Relaxed structures: P-3m1 La2O3(0001) on R-3m KErS2(0001)

2 cells of La2O3(0001) on 2 of KErS2(0001), with [11-20] along [11-20]; the film is strained by +1.4% and +1.4% in the plane and −1.7% along its normal. The learned potential PET-MAD placed the film on the substrate, for up to three pairs of terminations. DFT then relaxed up to 6 Å on each side of the interface, with the rest of the substrate held and the rest of the film rigid, and the same atoms of each slab alone.

The interface (6 Er, 6 K, 12 La, 18 O and 12 S atoms), relaxed in r2SCAN+rVV10:
54
Lattice="-1.9898 3.4464 0 -5.9693 -3.4464 0 0 0 53.76" pbc="T T F"
K -4.003 -0.015 7.223
S -5.969 -1.147 9.114
S -1.993 -1.15 9.082
Er -3.999 -2.308 10.617
Er -1.976 1.154 10.579
S -3.967 0.009 12.105
S -0.014 -0.007 12.107
K -5.969 -1.149 14.243
K -1.99 -1.149 14.243
S -3.979 -2.298 16.408
S -1.99 1.149 16.408
Er -3.979 0 17.876
Er 0 0 17.876
S -5.969 -1.149 19.345
S -1.99 -1.149 19.345
K -3.979 -2.298 21.509
K -1.99 1.149 21.509
S -3.973 0.005 23.694
S -0.008 -0.004 23.662
Er -5.995 -1.163 25.134
Er -1.967 -1.135 25.161
S -4.01 -2.314 26.573
S -1.963 1.165 26.664
K -4.038 -0.031 28.366
O -1.863 -1.074 30.304
O -5.705 -0.993 30.546
La -1.772 1.269 30.776
La -3.762 -2.169 31.169
O -5.855 -3.37 32.432
O -3.663 0.183 32.43
La -5.808 -1.053 33.887
La -1.746 -1.004 33.859
O -3.795 -2.188 34.441
O -1.767 1.283 34.565
O -5.766 -1.027 36.298
O -1.786 -1.027 36.298
La -3.774 -2.175 36.932
La -1.785 1.271 36.932
O -5.766 -3.326 38.395
O -3.776 0.12 38.395
La -5.764 -1.026 39.854
La -1.784 -1.026 39.854
O -3.773 -2.175 40.491
O -1.783 1.272 40.491
O -5.763 -1.025 42.255
O -1.784 -1.025 42.255
La -3.777 -2.176 42.906
La -1.787 1.271 42.906
O -5.762 -3.317 44.366
O -3.772 0.129 44.366
La -5.764 -1.024 45.875
La -1.785 -1.024 45.875
O -3.772 -2.172 46.471
O -1.782 1.275 46.471

The strained slab of P-3m1 La2O3(0001) alone (12 La and 18 O atoms), relaxed in r2SCAN+rVV10:
30
Lattice="-1.9898 3.4464 0 -5.9693 -3.4464 0 0 0 30.24" pbc="T T F"
O -5.768 -1.025 7.1
O -1.789 -1.025 7.1
La -3.779 -2.175 7.674
La -1.789 1.272 7.674
O -5.769 -3.323 9.151
O -3.779 0.124 9.151
La -5.77 -1.025 10.602
La -1.79 -1.025 10.602
O -3.78 -2.174 11.237
O -1.79 1.273 11.237
O -5.77 -1.024 13.023
O -1.791 -1.024 13.023
La -3.779 -2.173 13.658
La -1.789 1.273 13.658
O -5.771 -3.324 15.12
O -3.781 0.123 15.12
La -5.768 -1.023 16.579
La -1.789 -1.023 16.579
O -3.777 -2.172 17.217
O -1.788 1.274 17.217
O -5.768 -1.022 18.98
O -1.788 -1.022 18.98
La -3.781 -2.174 19.631
La -1.791 1.273 19.631
O -5.766 -3.315 21.091
O -3.776 0.132 21.091
La -5.769 -1.021 22.6
La -1.789 -1.021 22.6
O -3.776 -2.17 23.196
O -1.787 1.277 23.196
